Relaxed point defects in SbTi7Zr4O24 (P1)

Each is one defect in a periodic cell, named by the atoms that it adds and removes. Nearby atoms may have rearranged, and its site needn't be the most stable one. Unless it was free, the lattice is the bulk crystal's, which may come from another functional.

One Ti vacancy (O96Sb4Ti27Zr16), relaxed in r2SCAN:
143
Lattice="0.0133 10.7493 -0.0103 0.0667 16.1142 10.0484 14.4054 21.5162 0.0458" pbc="T T T"
O 1.157 7.813 0.038
O 13.078 29.969 0.127
O 8.49 16.528 0.158
O 8.473 21.901 0.153
O 13.145 24.544 0.191
O 1.195 10.32 0.31
O 6.121 18.326 0.335
O 1.103 4.888 0.354
O 6.063 12.948 0.37
Ti 2.406 9.004 0.829
Ti 4.793 17.099 0.824
O 10.947 18.144 0.791
O 10.644 20.829 0.758
O 10.962 23.5 0.766
O 10.652 26.191 0.757
Ti 4.829 11.692 0.925
Ti 2.448 14.523 0.861
Zr 7.261 20.052 1.248
Zr 14.344 28.159 1.184
Zr 14.335 33.531 1.216
Zr 7.263 14.684 1.296
Ti 9.659 17.099 1.62
Ti 9.659 22.485 1.635
Ti 11.961 25.175 1.605
Ti 11.944 30.567 1.595
O 3.497 12.785 1.743
O 3.803 10.104 1.817
O 3.774 15.473 1.778
O 3.482 18.147 1.775
O 8.407 18.344 2.202
O 8.396 23.708 2.206
O 13.192 26.433 2.215
O 13.222 31.83 2.171
O 1.348 13.907 2.44
O 5.982 16.516 2.432
O 6.011 21.901 2.39
O 1.392 8.593 2.592
O 8.505 21.101 2.659
O 8.507 26.503 2.671
O 13.193 29.24 2.655
O 13.189 34.595 2.67
O 1.118 11.293 2.78
O 1.125 16.663 2.776
O 6.09 19.3 2.841
O 6.065 13.927 2.871
O 10.687 22.21 3.283
O 10.957 24.885 3.255
O 10.695 27.584 3.284
O 10.995 30.268 3.275
Sb 2.478 12.52 3.405
Ti 4.872 15.212 3.389
Sb 2.477 17.881 3.43
Ti 4.859 20.571 3.358
Zr 7.263 17.585 3.769
Zr 7.261 22.939 3.812
Zr 14.318 31.11 3.769
Zr 14.337 36.453 3.76
Ti 9.692 25.903 4.134
Ti 12.019 28.615 4.103
Ti 9.652 31.273 4.127
Ti 12.044 33.962 4.144
O 3.454 14.131 4.241
O 3.797 16.77 4.311
O 3.536 19.446 4.318
O 3.818 22.149 4.259
O 8.42 24.683 4.706
O 13.291 27.408 4.739
O 8.4 30.064 4.715
O 13.306 32.786 4.749
O 6.009 21.135 4.883
O 5.96 26.475 4.935
O 1.319 12.983 4.962
O 1.379 18.315 5.033
O 13.094 35.453 5.101
O 8.531 21.923 5.161
O 8.497 27.286 5.17
O 13.165 30.003 5.159
O 1.199 15.622 5.295
O 1.229 20.982 5.287
O 6.08 18.33 5.371
O 6.144 23.715 5.371
O 10.672 26.19 5.801
O 11.002 28.871 5.773
O 10.674 31.557 5.793
O 11.011 34.251 5.79
Sb 2.459 14.325 6.049
Ti 4.892 17.093 5.999
Sb 2.505 19.728 6.024
Ti 4.86 22.492 5.985
Zr 7.268 25.423 6.294
Zr 7.211 30.82 6.34
Zr 14.409 38.783 6.4
Zr 0.127 11.882 6.485
O 3.606 23.588 6.594
Ti 9.672 27.866 6.619
Ti 11.978 30.53 6.626
Ti 9.701 33.235 6.616
Ti 12.029 35.924 6.632
O 3.509 18.157 6.825
O 3.855 20.843 6.802
O 3.796 26.236 6.849
O 8.429 29.095 7.219
O 13.177 31.762 7.242
O 8.445 34.462 7.206
O 13.294 37.12 7.253
O 1.151 13.797 7.38
O 1.283 19.117 7.444
O 6.022 21.875 7.425
O 6.005 27.273 7.422
O 8.511 26.497 7.683
O 8.518 31.863 7.686
O 13.122 34.511 7.673
O 13.18 39.902 7.686
O 1.238 16.54 7.877
O 1.09 21.753 7.874
O 6.135 24.656 7.88
O 6.132 30.047 7.909
O 11.004 30.239 8.318
O 10.67 32.941 8.307
O 10.991 35.629 8.305
O 10.702 38.32 8.285
Ti 4.85 25.833 8.509
Ti 2.478 17.758 8.563
Ti 4.817 31.359 8.555
Zr 0.098 14.804 8.844
Zr 7.27 28.346 8.807
Zr 7.313 33.685 8.798
Zr 14.427 41.803 8.784
Ti 9.689 31.27 9.14
Ti 11.97 33.975 9.128
Ti 9.688 36.671 9.123
Ti 12.01 39.32 9.146
O 3.864 27.574 9.313
O 3.487 30.241 9.283
O 3.998 22.115 9.356
O 3.642 24.938 9.451
O 8.449 30.035 9.744
O 8.464 35.413 9.717
O 13.285 38.089 9.72
O 13.236 43.475 9.732
O 6.029 26.471 9.941
O 1.351 18.398 9.965
O 6.094 31.802 9.978
